Relaxed structures from a DFT study of a regular Al-O bond near the interface of amorphous Al2O3 on amorphous InGaZnO4

They can include metastable forms and reference structures, such as a clean host or a free molecule. Learned potentials proposed many of the starting structures, and made any amorphous part.

A reaction's end (Al52Ga20H2In20O158Zn20), relaxed in r2SCAN:
272
Lattice="11 0 0 0 11 0 0 0 25.6374" pbc="T T T"
O 7.581 9.481 0.219
O 0.286 9.916 0.24
Ga 8.303 3.755 0.315
In 2.575 3.946 0.494
Zn 6.951 0.252 0.682
Zn 3.558 0.537 0.68
O 5.713 7.186 0.663
Ga 5.695 5.299 1.08
O 8.971 5.331 1.099
In 3.581 7.511 1.079
O 1.393 7.718 1.133
In 9.416 9.087 1.053
O 5.849 3.225 1.176
In 10.952 6.143 1.173
O 3.841 5.385 1.31
O 3.086 2.2 1.64
O 9.086 2.663 1.608
Zn 10.989 2.889 1.641
O 3.348 9.807 1.59
O 0.41 0.968 1.742
Zn 1.471 9.64 1.845
O 0.932 4.468 2.18
O 5.822 0.282 2.344
O 9.641 7.542 2.537
O 8.796 10.6 2.458
Ga 5.799 2.113 2.575
O 6.392 5.548 2.869
Zn 8.446 5.811 2.96
Ga 10.37 0.299 3.089
O 4.294 7.692 3.089
Ga 2.839 2.018 3.436
Zn 8.852 2.874 3.511
O 0.399 9.723 3.496
In 4.272 9.871 3.488
O 1.049 6.713 3.704
O 7.162 2.081 3.821
O 4.592 2.673 3.892
Zn 4.986 4.686 3.978
Ga 1.333 4.868 3.972
Ga 10.732 7.977 3.975
O 2.899 0.349 4.147
In 7.378 10.915 4.128
O 9.35 4.548 4.26
Zn 2.873 7.111 4.276
In 6.03 7.316 4.294
O 1.627 2.998 4.362
O 10.102 1.464 4.486
O 6.03 9.38 4.452
O 3.2 5.178 4.558
O 7.923 6.886 5.008
Zn 1.599 10.182 5.039
O 2.952 8.826 5.13
Ga 5.702 2.412 5.51
O 6.164 4.22 5.536
O 8.765 10.057 5.477
Zn 0.112 2.951 5.659
O 10.647 8.118 5.776
O 6.577 0.883 5.938
O 0.842 4.903 5.894
In 8.274 4.978 5.97
O 5.038 6.817 6.113
In 2.783 4.034 6.375
In 9.756 0.546 6.488
O 4.128 2.313 6.589
In 8.658 8.232 6.596
Zn 0.281 6.527 6.74
O 0.813 10.742 6.726
In 3.861 8.28 6.943
O 9.702 2.632 7.019
Zn 2.72 0.918 7.096
O 1.48 2.517 7.172
O 4.129 10.385 7.304
Zn 5.633 5.38 7.359
O 9.401 6.294 7.392
O 1.725 7.675 7.613
In 6.335 10.815 7.666
O 7.423 4.43 7.8
O 7.022 8.804 7.79
Ga 0.79 9.287 7.894
O 3.979 4.5 8.02
O 8.416 0.411 8.141
In 8.075 2.548 8.524
Ga 4.379 2.701 8.562
O 10.09 9.038 8.619
O 6.054 1.877 8.658
In 0.234 3.04 8.792
Zn 8.55 5.502 9.028
O 3.301 1.148 9.106
O 4.165 8.325 9.053
O 5.865 6.127 9.229
Ga 3.853 10.214 9.215
O 1.923 9.753 9.348
O 10.937 1.102 9.52
O 9.443 3.796 9.65
Zn 2.222 7.606 9.588
In 6.285 8.138 9.648
O 5.684 10.376 9.801
O 1.651 3.913 10.012
In 9.35 10.91 9.984
Zn 1.63 0.51 10.118
Ga 9.958 7.892 10.135
H 6.702 3.865 10.226
O 8.29 7.052 10.223
Ga 4.641 5.291 10.302
O 4.448 3.426 10.368
O 0.457 6.914 10.374
Zn 6.121 1.23 10.553
O 8.074 1.484 10.591
O 3.17 6.414 10.768
H 7.028 4.024 10.882
Ga 2.824 3.022 11.206
O 9.745 9.357 11.302
In 1.17 5.331 11.608
O 2.169 1.393 11.699
In 9.209 2.822 11.736
O 3.388 9.362 11.814
O 5.43 5.92 11.982
Zn 7.534 6.295 11.989
Ga 4.225 7.506 11.961
O 5.9 8.48 11.96
O 5.226 1.218 12.228
O 10.979 3.639 12.277
O 8.197 4.568 12.428
Zn 5.002 10.324 12.386
O 2.811 4.247 12.554
O 10.12 1.035 12.762
Ga 0.937 1.257 13.043
Ga 9.805 8.953 13.109
O 8.31 7.758 13.223
Ga 2.3 9.116 13.316
Zn 4.357 4.895 13.411
O 0.554 8.28 13.414
O 3.272 7.358 13.501
O 0.544 5.617 13.64
Ga 5.939 2.039 13.673
O 7.795 2.183 13.738
Ga 6.696 8.444 13.766
O 1.55 10.748 13.907
O 5.892 3.849 13.985
Al 0.073 3.983 14.068
Al 7.773 4.06 14.061
O 6.255 10.197 14.06
O 0.992 2.493 14.353
Al 0.651 6.987 14.647
O 9.501 9.938 14.611
In 9.32 1.074 14.787
O 9.448 3.771 14.855
O 7.488 5.581 15.039
O 3.138 9.237 15.102
O 5.752 7.61 15.22
O 4.143 5.699 15.335
Al 3.662 7.511 15.317
O 5.331 1.459 15.365
O 10.224 7.245 15.629
Al 1.97 10.443 15.645
O 1.99 6.777 15.73
Al 6.193 10.936 15.665
O 3.088 3.405 15.833
Al 5.844 5.694 15.818
Al 1.428 2.521 16.091
O 0.682 4.268 16.08
Al 2.469 5.054 16.081
Al 8.658 6.498 16.056
Al 9.848 8.983 16.083
O 7.833 0.321 16.217
O 2.272 1 16.316
Al 4.611 2.762 16.411
O 8.199 8.252 16.366
O 0.493 9.672 16.373
O 10.551 1.868 16.497
Al 9.834 3.571 16.674
O 5.763 4.102 16.763
O 5.544 9.756 16.793
Al 6.525 8.223 16.932
O 8.086 2.808 17.248
O 8.942 5.145 17.196
O 3.975 7.666 17.293
O 6.662 6.392 17.365
Al 7.292 4.325 17.622
O 2.749 10.167 17.71
Al 7.907 1.151 17.777
O 4.315 1.94 17.931
O 2.534 5.217 17.855
Al 4.208 9.312 17.851
O 1.558 2.587 18.065
Al 1.006 9.59 18.084
Al 2.652 1.058 18.151
Al 2.748 6.88 18.337
O 10.333 3.518 18.503
O 10.196 9.1 18.547
O 6.495 0.533 18.65
Al 10.895 1.79 18.63
Al 1.167 4.311 18.641
O 1.387 7.953 18.565
O 6.751 8.503 18.715
O 0.881 0.211 18.833
O 9.33 0.813 18.761
O 0.13 5.754 18.89
Al 7.213 6.789 19.147
Al 9.469 5.051 19.213
O 7.476 4.745 19.332
O 8.952 6.84 19.329
Al 10.706 7.444 19.272
Al 5.132 1.518 19.475
O 4.563 9.349 19.639
Al 9.487 10.3 19.657
Al 6.391 9.971 19.795
O 3.351 0.898 19.893
O 3.469 6.745 19.951
O 1.884 4.25 20.348
O 0.453 1.923 20.447
O 5.96 6.393 20.351
O 6.002 2.806 20.458
O 8.002 10.172 20.516
Al 0.979 0.208 20.721
Al 4.854 7.767 20.747
Al 6.165 4.628 20.788
O 5.579 0.356 20.884
O 9.779 4.715 20.944
O 2.075 9.767 20.853
O 0.116 7.484 21.003
Al 3.766 10.479 20.951
Al 2.958 5.479 21.063
O 10.453 10.371 21.086
Al 1.303 3.005 21.478
O 6.209 8.779 21.468
O 4.388 4.577 21.636
Al 6.607 1.662 21.824
Al 0.065 5.789 21.814
Al 1.672 8.18 21.776
O 3.621 8.247 22.013
Al 7.598 9.617 22.144
O 1.834 6.286 22.161
O 8.274 2.343 22.255
O 7.198 4.858 22.304
Al 8.882 4.197 22.392
O 1.006 0.477 22.538
O 2.7 2.461 22.501
O 0.443 3.98 22.642
O 3.875 10.937 22.763
Al 4.151 3.374 22.918
Al 10.616 10.246 22.875
O 6.994 0.104 23.014
O 9.068 9.081 22.997
O 5.619 2.403 23.13
O 9.795 5.944 23.093
Al 2.477 0.86 23.31
O 0.774 8.863 23.279
O 5.033 6.438 23.61
Al 4.152 7.907 23.639
Al 6.588 5.758 23.713
Al 5.356 10.829 23.748
Al 9.286 7.465 23.768
Al 8.712 1.726 23.877
O 10.006 0.535 24.192
O 9.319 3.546 24.21
O 7.587 7.165 24.198
Al 0.105 3.942 24.336
O 5.365 9.123 24.256
O 4.064 3.479 24.686
O 2.835 8.046 24.769
O 2.155 0.538 24.971
Al 5.719 2.647 25.024
Al 1.051 8.396 25.016
O 6.7 4.606 25.1
O 5.203 0.813 25.232
O 7.508 1.955 25.184
O 0.999 5.157 25.218
O 10.273 7.666 25.234
Al 6.565 8.221 25.206
O 0.593 2.582 25.347
Al 0.45 0.748 25.507

A reaction's end (Al52Ga20H2In20O158Zn20), relaxed in r2SCAN:
272
Lattice="11 0 0 0 11 0 0 0 25.6374" pbc="T T T"
O 7.581 9.485 0.21
O 0.283 9.918 0.237
Ga 8.294 3.753 0.317
In 2.565 3.94 0.496
Zn 6.961 0.252 0.709
Zn 3.561 0.533 0.685
O 5.705 7.183 0.652
Ga 5.685 5.294 1.074
O 8.968 5.331 1.085
In 3.575 7.511 1.074
O 1.391 7.721 1.13
In 9.413 9.096 1.051
O 5.847 3.222 1.176
In 10.949 6.146 1.175
O 3.832 5.383 1.301
O 3.073 2.194 1.638
O 9.067 2.663 1.614
Zn 10.97 2.888 1.647
O 3.334 9.805 1.588
O 0.387 0.966 1.744
Zn 1.459 9.643 1.851
O 0.921 4.463 2.169
O 5.797 0.279 2.343
O 9.622 7.545 2.521
O 8.763 10.607 2.454
Ga 5.775 2.107 2.574
O 6.38 5.545 2.857
Zn 8.431 5.816 2.941
Ga 10.338 0.303 3.091
O 4.275 7.688 3.082
Ga 2.818 2.012 3.434
Zn 8.822 2.869 3.516
O 0.366 9.723 3.485
In 4.244 9.87 3.492
O 1.013 6.707 3.683
O 7.134 2.07 3.83
O 4.569 2.665 3.885
Zn 4.965 4.678 3.966
Ga 1.301 4.865 3.965
Ga 10.701 7.975 3.968
O 2.859 0.342 4.145
O 9.341 4.552 4.236
Zn 2.84 7.106 4.247
In 7.351 10.911 4.155
O 1.601 2.997 4.349
In 6.014 7.309 4.276
O 6.005 9.372 4.441
O 10.07 1.468 4.487
O 3.174 5.178 4.534
O 7.915 6.899 4.979
Zn 1.548 10.178 5.043
O 2.909 8.822 5.104
Ga 5.702 2.399 5.504
O 6.144 4.213 5.508
O 8.761 10.071 5.484
Zn 0.08 2.946 5.643
O 10.623 8.121 5.763
O 0.819 4.902 5.887
In 8.268 4.992 5.941
O 6.57 0.873 5.972
O 5.027 6.809 6.094
In 2.77 4.027 6.34
In 9.7 0.572 6.518
O 4.103 2.297 6.549
In 8.633 8.247 6.589
Zn 0.248 6.528 6.733
O 0.772 10.745 6.733
In 3.842 8.279 6.901
O 9.678 2.648 7.022
Zn 2.699 0.894 7.061
O 1.468 2.509 7.135
Zn 5.608 5.362 7.334
O 4.106 10.376 7.293
O 9.364 6.32 7.38
O 1.684 7.67 7.601
O 7.401 4.453 7.745
O 7.011 8.852 7.783
In 6.31 10.876 7.77
Ga 0.765 9.284 7.898
O 3.964 4.476 7.995
O 8.401 0.478 8.215
Ga 4.333 2.667 8.514
In 8.012 2.611 8.572
O 10.072 9.056 8.639
O 6.008 1.865 8.659
In 0.256 3.063 8.74
Zn 8.448 5.546 9.005
O 4.105 8.262 8.993
O 3.247 1.151 9.064
O 5.903 6.115 9.224
Ga 3.799 10.177 9.188
O 1.893 9.765 9.346
O 10.897 1.199 9.635
O 9.485 3.871 9.572
Zn 2.235 7.551 9.558
In 6.251 8.142 9.603
O 5.589 10.277 9.841
O 1.646 3.935 10.018
In 9.331 10.933 10.047
Zn 1.606 0.533 10.097
Ga 9.975 7.902 10.148
O 8.3 7.07 10.232
Ga 4.711 5.275 10.325
O 4.416 3.421 10.357
H 6.989 3.671 10.377
O 0.482 6.924 10.396
Zn 6.188 2.268 10.734
O 8.117 1.455 10.799
O 3.216 6.388 10.777
Ga 2.785 3.027 11.213
O 9.787 9.358 11.331
In 9.346 2.97 11.54
In 1.228 5.366 11.641
O 2.181 1.382 11.701
O 3.416 9.35 11.773
O 5.923 8.47 11.936
Zn 5.15 10.395 11.9
O 5.478 5.902 12.004
Zn 7.559 6.278 11.964
Ga 4.243 7.525 11.951
O 5.257 1.301 12.137
O 0.087 3.616 12.286
O 8.316 4.579 12.459
O 2.857 4.236 12.586
O 10.121 1.081 12.835
H 7.905 1.38 12.824
Ga 0.948 1.251 13.041
Ga 9.827 8.923 13.128
O 8.31 7.759 13.236
Ga 2.358 9.14 13.301
Zn 4.426 4.891 13.414
O 0.593 8.277 13.424
O 3.301 7.361 13.494
O 7.711 1.844 13.665
Ga 5.798 1.965 13.709
O 0.493 5.602 13.658
Ga 6.691 8.494 13.734
O 1.579 10.749 13.912
O 5.994 3.771 13.966
Al 7.797 4.12 14.045
O 6.309 10.24 14.044
Al 0.073 3.946 14.085
O 0.999 2.462 14.384
Al 0.666 6.984 14.646
O 9.544 9.908 14.64
O 9.391 3.603 14.84
In 9.443 1.024 14.864
O 7.51 5.593 15.041
O 3.159 9.229 15.113
O 5.775 7.621 15.225
O 4.18 5.685 15.314
Al 3.689 7.51 15.304
O 5.325 1.448 15.423
Al 1.998 10.439 15.647
O 2.018 6.758 15.709
O 10.253 7.236 15.656
Al 6.239 10.923 15.656
O 3.099 3.403 15.844
Al 5.867 5.73 15.839
Al 1.446 2.51 16.114
O 0.654 4.249 16.057
Al 2.48 5.05 16.072
Al 8.674 6.512 16.076
Al 9.887 8.97 16.12
O 7.87 0.329 16.236
O 2.297 0.993 16.337
O 8.233 8.256 16.396
O 0.526 9.677 16.389
Al 4.615 2.771 16.458
O 10.584 1.848 16.555
Al 9.832 3.543 16.695
O 5.779 4.114 16.76
O 5.572 9.759 16.795
Al 6.555 8.236 16.934
O 8.953 5.125 17.175
O 8.093 2.796 17.273
O 3.994 7.654 17.293
O 6.693 6.399 17.367
Al 7.306 4.318 17.628
O 2.778 10.162 17.734
Al 7.912 1.14 17.805
O 2.534 5.213 17.845
Al 4.236 9.303 17.851
O 4.319 1.96 17.971
O 1.574 2.591 18.076
Al 1.039 9.589 18.098
Al 2.664 1.05 18.174
Al 2.766 6.873 18.339
O 10.34 3.512 18.516
O 10.214 9.096 18.545
Al 10.906 1.782 18.641
O 1.402 7.941 18.561
O 6.496 0.525 18.664
Al 1.179 4.306 18.659
O 6.763 8.502 18.721
O 0.901 0.212 18.84
O 9.34 0.804 18.779
O 0.139 5.745 18.891
Al 9.48 5.044 19.225
Al 7.226 6.79 19.153
O 7.492 4.744 19.334
O 8.967 6.834 19.318
Al 10.722 7.436 19.271
Al 5.138 1.51 19.502
O 4.576 9.338 19.645
Al 9.497 10.288 19.665
Al 6.399 9.964 19.809
O 3.359 0.886 19.915
O 3.482 6.733 19.954
O 5.97 6.386 20.349
O 1.893 4.249 20.358
O 0.462 1.921 20.454
O 6.015 2.801 20.467
O 8.012 10.163 20.524
Al 0.989 0.205 20.729
Al 6.172 4.622 20.795
Al 4.865 7.76 20.753
O 5.59 0.347 20.9
O 2.075 9.756 20.85
O 9.787 4.712 20.953
O 0.124 7.476 21.002
Al 3.77 10.457 20.965
Al 2.968 5.477 21.074
O 10.464 10.365 21.09
Al 1.31 3.002 21.489
O 6.221 8.77 21.473
O 4.396 4.569 21.638
Al 6.616 1.656 21.835
Al 0.073 5.786 21.826
Al 1.674 8.178 21.78
O 3.629 8.257 22.008
O 1.843 6.288 22.167
Al 7.605 9.614 22.154
O 8.28 2.34 22.257
O 7.204 4.857 22.306
Al 8.886 4.195 22.401
O 1.014 0.474 22.541
O 2.705 2.458 22.505
O 0.451 3.983 22.648
O 3.878 10.932 22.772
Al 4.156 3.37 22.924
Al 10.621 10.245 22.882
O 7.002 0.101 23.023
O 9.076 9.078 23.001
O 5.622 2.398 23.135
O 9.798 5.944 23.097
Al 2.483 0.859 23.319
O 0.778 8.861 23.279
O 5.033 6.438 23.588
Al 4.154 7.909 23.638
Al 6.586 5.759 23.713
Al 9.286 7.462 23.774
Al 5.362 10.829 23.756
Al 8.713 1.724 23.882
O 10.009 0.535 24.191
O 9.319 3.546 24.209
O 7.586 7.165 24.197
Al 0.103 3.945 24.342
O 5.368 9.121 24.255
O 4.063 3.474 24.689
O 2.834 8.045 24.763
O 2.154 0.541 24.977
Al 5.717 2.641 25.029
Al 1.051 8.396 25.018
O 6.692 4.605 25.097
O 5.204 0.811 25.237
O 7.509 1.954 25.186
O 0.998 5.162 25.216
O 10.273 7.668 25.234
Al 6.565 8.222 25.208
O 0.588 2.584 25.352
Al 0.448 0.75 25.513

A reaction's end (Al52Ga20H2In20O158Zn20), relaxed in HSE06:
272
Lattice="11 0 0 0 11 0 0 0 25.6374" pbc="T T T"
O 7.578 9.463 0.214
O 0.263 9.905 0.226
Ga 8.305 3.753 0.301
In 2.585 3.95 0.485
O 5.699 7.194 0.638
Zn 6.914 0.226 0.653
Zn 3.544 0.545 0.666
In 9.406 9.07 1.044
Ga 5.686 5.309 1.064
O 8.981 5.326 1.077
In 10.954 6.13 1.146
In 3.577 7.518 1.059
O 1.389 7.707 1.109
O 5.838 3.222 1.168
O 3.835 5.398 1.277
O 3.057 2.208 1.632
O 9.082 2.682 1.608
Zn 10.991 2.881 1.613
O 3.338 9.808 1.578
O 0.389 0.951 1.72
Zn 1.46 9.639 1.818
O 0.919 4.468 2.179
O 5.809 0.285 2.318
O 9.655 7.53 2.515
O 8.803 10.561 2.474
Ga 5.812 2.105 2.563
O 6.377 5.565 2.853
Zn 8.44 5.797 2.931
Ga 10.368 0.285 3.079
O 4.289 7.699 3.066
Ga 2.847 2.016 3.431
Zn 8.853 2.855 3.516
O 0.408 9.717 3.484
In 4.267 9.874 3.461
O 1.067 6.71 3.699
O 7.165 2.047 3.811
O 4.602 2.659 3.877
Ga 10.747 7.968 3.945
Zn 4.998 4.67 3.976
Ga 1.352 4.867 3.961
O 2.901 0.341 4.122
In 7.379 10.905 4.124
O 9.299 4.547 4.26
Zn 2.886 7.108 4.264
In 6.011 7.327 4.279
O 1.643 3 4.362
O 6.026 9.383 4.397
O 10.115 1.45 4.477
O 3.211 5.171 4.555
O 7.887 6.898 5.004
Zn 1.605 10.171 5.03
O 2.966 8.822 5.124
Ga 5.697 2.399 5.506
O 6.165 4.202 5.527
O 8.745 10.069 5.495
Zn 0.126 2.956 5.67
O 10.62 8.109 5.737
O 6.568 0.872 5.933
O 0.855 4.908 5.878
In 8.242 5.004 5.953
O 5.042 6.838 6.107
In 2.785 4.028 6.362
In 9.763 0.539 6.481
O 4.133 2.313 6.583
In 8.646 8.227 6.561
Zn 0.277 6.54 6.716
O 0.814 10.734 6.721
In 3.86 8.291 6.932
O 9.728 2.598 7.029
Zn 2.735 0.932 7.106
O 1.491 2.532 7.183
O 4.151 10.388 7.287
Zn 5.624 5.392 7.367
O 9.391 6.309 7.364
O 1.719 7.697 7.613
In 6.367 10.819 7.664
O 7.436 4.433 7.783
O 7.055 8.815 7.797
Ga 0.81 9.311 7.922
O 3.981 4.49 7.988
O 8.435 0.423 8.144
In 8.093 2.555 8.516
Ga 4.399 2.712 8.561
O 6.078 1.891 8.664
O 10.125 9.064 8.66
In 0.246 3.016 8.807
Zn 8.575 5.504 9.008
O 4.185 8.335 9.025
O 3.327 1.154 9.104
O 5.867 6.133 9.242
Ga 3.883 10.224 9.181
O 1.966 9.767 9.352
O 10.974 1.093 9.553
O 9.454 3.784 9.635
Zn 2.237 7.609 9.586
In 6.287 8.138 9.631
O 5.703 10.374 9.775
O 1.633 3.921 10.025
In 9.38 10.91 9.972
Zn 1.673 0.51 10.152
H 6.698 3.859 10.229
O 8.312 7.048 10.222
Ga 9.969 7.905 10.158
Ga 4.663 5.309 10.345
O 4.439 3.453 10.357
O 0.469 6.929 10.403
Zn 6.165 1.21 10.554
O 8.117 1.476 10.599
O 3.199 6.445 10.774
H 7.034 4.017 10.88
Ga 2.822 3.047 11.203
O 9.739 9.37 11.32
In 1.166 5.34 11.62
O 2.177 1.424 11.725
In 9.218 2.821 11.751
O 3.383 9.368 11.866
O 5.441 5.934 12.006
Zn 7.553 6.289 11.992
Ga 4.226 7.524 11.986
O 5.894 8.489 11.964
O 5.275 1.216 12.235
O 10.964 3.672 12.281
O 8.186 4.547 12.435
Zn 4.99 10.335 12.425
O 2.823 4.283 12.533
O 10.142 1.077 12.818
Ga 0.962 1.268 13.085
Ga 9.799 8.947 13.122
O 8.3 7.765 13.226
Zn 4.36 4.906 13.43
O 0.548 8.282 13.445
Ga 2.294 9.11 13.355
O 3.28 7.357 13.526
Ga 5.95 2.042 13.693
O 0.562 5.62 13.658
O 7.801 2.187 13.776
Ga 6.687 8.443 13.771
O 1.556 10.752 13.939
O 5.893 3.849 14.003
Al 0.069 3.992 14.067
Al 7.777 4.059 14.076
O 6.245 10.189 14.085
O 1.026 2.536 14.36
O 9.494 9.937 14.618
Al 0.649 6.982 14.671
In 9.315 1.069 14.807
O 9.457 3.796 14.866
O 7.488 5.576 15.055
O 3.123 9.226 15.129
O 5.757 7.604 15.231
Al 3.657 7.503 15.338
O 5.33 1.458 15.377
O 4.144 5.696 15.357
O 10.211 7.238 15.636
Al 1.965 10.437 15.68
Al 6.189 10.935 15.682
Al 5.846 5.685 15.829
O 1.988 6.768 15.751
O 3.091 3.407 15.859
Al 1.425 2.529 16.106
O 0.685 4.27 16.126
Al 2.469 5.051 16.105
Al 8.646 6.495 16.081
Al 9.843 8.974 16.076
O 7.827 0.324 16.228
O 2.26 1.002 16.33
Al 4.612 2.76 16.427
O 8.199 8.251 16.383
O 0.479 9.665 16.39
O 10.546 1.872 16.482
Al 9.842 3.575 16.68
O 5.766 4.097 16.778
O 5.541 9.752 16.804
Al 6.519 8.216 16.938
O 8.943 5.141 17.212
O 8.091 2.807 17.257
O 3.972 7.663 17.303
O 6.671 6.387 17.367
Al 7.298 4.32 17.628
O 2.737 10.162 17.706
Al 7.907 1.153 17.785
O 4.31 1.932 17.939
O 2.534 5.218 17.875
Al 4.199 9.31 17.852
O 1.551 2.581 18.078
Al 0.993 9.582 18.099
Al 2.645 1.056 18.158
Al 2.743 6.881 18.345
O 10.332 3.514 18.51
Al 10.896 1.79 18.643
Al 1.156 4.311 18.635
O 1.383 7.948 18.578
O 10.198 9.093 18.571
O 6.495 0.533 18.656
O 6.733 8.489 18.721
O 0.877 0.207 18.84
O 9.334 0.811 18.759
O 0.122 5.751 18.899
Al 9.464 5.05 19.215
Al 7.209 6.78 19.151
O 7.467 4.744 19.337
O 8.946 6.834 19.332
Al 10.699 7.439 19.283
Al 5.127 1.507 19.479
O 4.554 9.349 19.636
Al 9.487 10.303 19.659
Al 6.384 9.965 19.796
O 3.349 0.885 19.893
O 3.472 6.742 19.953
O 1.878 4.252 20.347
O 5.958 6.388 20.358
O 0.454 1.917 20.452
O 5.991 2.804 20.459
O 7.998 10.167 20.506
Al 0.972 0.203 20.725
Al 4.854 7.766 20.742
Al 6.158 4.624 20.791
O 5.577 0.354 20.886
O 9.771 4.709 20.945
O 2.063 9.761 20.854
Al 3.755 10.466 20.948
O 0.107 7.477 21.009
Al 2.955 5.478 21.059
O 10.442 10.376 21.09
Al 1.303 3.006 21.473
O 6.204 8.786 21.457
O 4.378 4.571 21.64
Al 6.602 1.664 21.817
Al 0.062 5.78 21.808
Al 1.663 8.174 21.772
O 3.618 8.255 22.002
Al 7.595 9.62 22.133
O 8.264 2.346 22.248
O 1.83 6.287 22.152
O 7.189 4.854 22.306
Al 8.874 4.201 22.391
O 0.996 0.469 22.537
O 2.69 2.456 22.501
O 0.443 3.982 22.633
O 3.864 10.937 22.753
Al 4.146 3.361 22.911
Al 10.606 10.24 22.873
O 6.997 0.108 23.005
O 9.059 9.075 22.987
O 5.609 2.389 23.125
O 9.79 5.938 23.085
Al 2.465 0.853 23.304
O 0.763 8.856 23.272
O 5.039 6.46 23.598
Al 4.151 7.923 23.627
Al 6.581 5.76 23.71
Al 5.353 10.843 23.721
Al 9.284 7.461 23.754
Al 8.698 1.723 23.864
O 9.988 0.528 24.177
O 9.313 3.542 24.197
O 7.587 7.162 24.184
O 5.368 9.137 24.237
Al 0.1 3.924 24.323
O 4.063 3.474 24.676
O 2.833 8.054 24.757
O 2.139 0.528 24.96
Al 5.715 2.644 25.019
Al 1.043 8.393 25.004
O 6.694 4.614 25.102
O 5.194 0.811 25.214
O 7.502 1.959 25.174
O 1.001 5.121 25.218
O 10.268 7.658 25.22
Al 6.557 8.218 25.18
O 0.57 2.561 25.326
Al 0.431 0.736 25.489
